Relaxed surfaces of Ni2WC8N8 (I4/mcm)

Miller indices refer to the conventional cell with roughly a = 10.9 Å, c = 12.7 Å. A slab's termination, or an adsorbate's site, needn't be the most stable one. Unless it was free, the lattice is the bulk crystal's, which may come from another functional.

A (101) slab (16 C, 16 N, 4 Ni and 2 W atoms), relaxed in RPBE with the first 24 atoms held:
38
Lattice="10.0667 0 0 4.0708 9.207 0 0 0 24.5646" pbc="T T F"
N 8.959 2.958 6.877
C 8.616 4.089 7.096
C 8.126 5.251 7.529
N 7.598 6.255 7.901
N 7.143 1.661 8.329
Ni 9.059 1.712 8.335
N 0.874 1.873 8.268
C 5.993 1.881 8.468
C 2.006 2.12 8.499
W 3.999 2.525 9.112
C 3.684 0.449 9.193
N 7.535 8.512 9.307
C 5.233 4.27 9.395
Ni 6.775 6.838 9.49
N 5.888 5.221 9.583
N 9.185 0.812 9.999
C 2.688 3.701 10.289
C 4.472 2.051 10.981
N 5.888 7.44 10.994
C 9.445 0.457 11.083
N 2.033 4.275 11.07
C 5.233 8.013 11.776
N 4.732 1.695 12.065
N 12.1 6.494 12.482
Ni 11.206 4.877 12.608
C 12.823 7.387 12.732
N 10.361 3.225 12.789
C 10.171 2.075 12.95
W 13.987 9.185 12.957
C 1.844 0.383 13.546
C 7.906 0.582 13.571
Ni 4.85 0.778 13.718
N 6.757 0.802 13.706
N 2.977 0.622 13.776
N 10.434 5.455 14.217
C 9.889 6.457 14.575
C 9.381 7.621 14.979
N 9.024 8.75 15.185

A (101) slab (16 C, 16 N, 4 Ni and 2 W atoms), relaxed in r2SCAN with the first 18 atoms held:
38
Lattice="9.9481 0 0 4.0148 9.102 0 0 0 24.446" pbc="T T F"
C 3.657 0.448 10.405
N 7.449 8.42 10.518
C 5.185 4.234 10.608
Ni 6.702 6.771 10.697
N 5.83 5.177 10.79
N 9.091 0.818 11.198
C 2.667 3.674 11.49
C 4.437 2.039 12.177
N 5.83 7.365 12.179
C 9.348 0.462 12.269
N 2.022 4.239 12.267
C 5.185 7.93 12.956
N 4.694 1.683 13.248
Ni 11.098 4.832 13.749
N 11.97 6.426 13.656
C 12.615 7.37 13.838
N 10.351 3.183 13.928
C 10.129 2.053 14.041
N 8.869 2.906 8.161
C 8.528 4.028 8.344
C 8.044 5.18 8.783
N 7.537 6.166 9.181
N 0.858 1.85 9.539
N 7.097 1.665 9.596
Ni 8.967 1.698 9.585
C 5.955 1.868 9.719
C 1.98 2.087 9.767
W 3.965 2.507 10.326
W 13.836 9.096 14.12
C 1.858 0.414 14.679
C 7.83 0.633 14.727
N 2.979 0.652 14.907
Ni 4.818 0.804 14.861
N 6.688 0.836 14.85
N 10.263 5.437 15.265
C 9.756 6.424 15.663
C 9.272 7.575 16.102
N 8.931 8.697 16.285

A (101) slab with H added as an adsorbate (16 C, 1 H, 16 N, 4 Ni and 2 W atoms), relaxed in r2SCAN with the first 24 atoms held:
39
Lattice="9.9481 0 0 4.0148 9.102 0 0 0 24.446" pbc="T T F"
N 8.869 2.906 6.911
C 8.528 4.028 7.094
C 8.044 5.18 7.533
N 7.537 6.166 7.931
N 7.097 1.665 8.346
Ni 8.967 1.698 8.335
N 0.858 1.85 8.289
C 5.955 1.868 8.469
C 1.98 2.087 8.517
W 3.965 2.507 9.076
C 3.657 0.448 9.155
N 7.449 8.42 9.268
C 5.185 4.234 9.358
Ni 6.702 6.771 9.447
N 5.83 5.177 9.54
N 9.091 0.818 9.948
C 2.667 3.674 10.24
C 4.437 2.039 10.927
N 5.83 7.365 10.929
C 9.348 0.462 11.019
N 2.022 4.239 11.017
C 5.185 7.93 11.706
N 4.694 1.683 11.998
N 11.97 6.426 12.406
Ni 10.979 4.907 12.399
N 10.241 3.249 12.693
C 12.71 7.29 12.656
C 10.067 2.104 12.847
W 13.84 9.096 12.87
C 1.874 0.344 13.405
C 7.813 0.514 13.437
N 6.659 0.634 13.516
N 3.017 0.503 13.564
Ni 4.838 0.65 13.567
N 9.906 5.789 13.617
C 9.478 6.606 14.312
N 8.875 8.826 15.115
C 9.073 7.589 15.294
H 8.996 7.163 16.301

A (101) slab (16 C, 16 N, 4 Ni and 2 W atoms), relaxed in r2SCAN with the first 24 atoms held:
38
Lattice="9.9481 0 0 4.0148 9.102 0 0 0 24.446" pbc="T T F"
N 8.869 2.906 6.911
C 8.528 4.028 7.094
C 8.044 5.18 7.533
N 7.537 6.166 7.931
N 7.097 1.665 8.346
Ni 8.967 1.698 8.335
N 0.858 1.85 8.289
C 5.955 1.868 8.469
C 1.98 2.087 8.517
W 3.965 2.507 9.076
C 3.657 0.448 9.155
N 7.449 8.42 9.268
C 5.185 4.234 9.358
Ni 6.702 6.771 9.447
N 5.83 5.177 9.54
N 9.091 0.818 9.948
C 2.667 3.674 10.24
C 4.437 2.039 10.927
N 5.83 7.365 10.929
C 9.348 0.462 11.019
N 2.022 4.239 11.017
C 5.185 7.93 11.706
N 4.694 1.683 11.998
N 11.97 6.426 12.406
Ni 11.093 4.831 12.512
N 10.281 3.204 12.688
C 12.688 7.307 12.657
C 10.082 2.068 12.85
W 13.835 9.092 12.875
C 1.858 0.413 13.409
C 7.814 0.597 13.452
N 2.977 0.652 13.647
Ni 4.812 0.796 13.604
N 6.675 0.808 13.581
N 10.297 5.433 14.047
C 9.775 6.416 14.435
C 9.276 7.568 14.852
N 8.925 8.688 15.028

A (101) slab (16 C, 16 N, 4 Ni and 2 W atoms), relaxed in HSE06+D4 with the first 24 atoms held:
38
Lattice="9.9481 0 0 4.0148 9.102 0 0 0 24.446" pbc="T T F"
N 8.869 2.906 6.911
C 8.528 4.028 7.094
C 8.044 5.18 7.533
N 7.537 6.166 7.931
N 7.097 1.665 8.346
Ni 8.967 1.698 8.335
N 0.858 1.85 8.289
C 5.955 1.868 8.469
C 1.98 2.087 8.517
W 3.965 2.507 9.076
C 3.657 0.448 9.155
N 7.449 8.42 9.268
C 5.185 4.234 9.358
Ni 6.702 6.771 9.447
N 5.83 5.177 9.54
N 9.091 0.818 9.948
C 2.667 3.674 10.24
C 4.437 2.039 10.927
N 5.83 7.365 10.929
C 9.348 0.462 11.019
N 2.022 4.239 11.017
C 5.185 7.93 11.706
N 4.694 1.683 11.998
N 11.97 6.426 12.406
Ni 11.072 4.823 12.472
C 12.687 7.305 12.642
N 10.289 3.186 12.677
C 10.074 2.057 12.838
W 13.83 9.088 12.876
C 1.852 0.43 13.385
C 7.797 0.595 13.432
N 2.964 0.676 13.62
Ni 4.797 0.823 13.586
N 6.661 0.796 13.566
N 10.146 5.528 13.895
C 9.631 6.404 14.448
C 9.166 7.567 14.936
N 8.892 8.695 15.058

A (101) slab with H added as an adsorbate (16 C, 1 H, 16 N, 4 Ni and 2 W atoms), relaxed in HSE06+D4 with the first 24 atoms held:
39
Lattice="9.9481 0 0 4.0148 9.102 0 0 0 24.446" pbc="T T F"
N 8.869 2.906 6.911
C 8.528 4.028 7.094
C 8.044 5.18 7.533
N 7.537 6.166 7.931
N 7.097 1.665 8.346
Ni 8.967 1.698 8.335
N 0.858 1.85 8.289
C 5.955 1.868 8.469
C 1.98 2.087 8.517
W 3.965 2.507 9.076
C 3.657 0.448 9.155
N 7.449 8.42 9.268
C 5.185 4.234 9.358
Ni 6.702 6.771 9.447
N 5.83 5.177 9.54
N 9.091 0.818 9.948
C 2.667 3.674 10.24
C 4.437 2.039 10.927
N 5.83 7.365 10.929
C 9.348 0.462 11.019
N 2.022 4.239 11.017
C 5.185 7.93 11.706
N 4.694 1.683 11.998
N 11.97 6.426 12.406
Ni 10.963 4.903 12.397
C 12.7 7.292 12.636
N 10.205 3.237 12.668
C 10.035 2.103 12.847
W 13.841 9.094 12.868
C 1.87 0.372 13.38
C 7.812 0.509 13.43
N 6.669 0.636 13.525
N 3.003 0.523 13.556
Ni 4.834 0.646 13.566
N 9.885 5.788 13.636
C 9.457 6.586 14.341
N 8.853 8.803 15.119
C 9.042 7.58 15.324
H 8.959 7.145 16.327
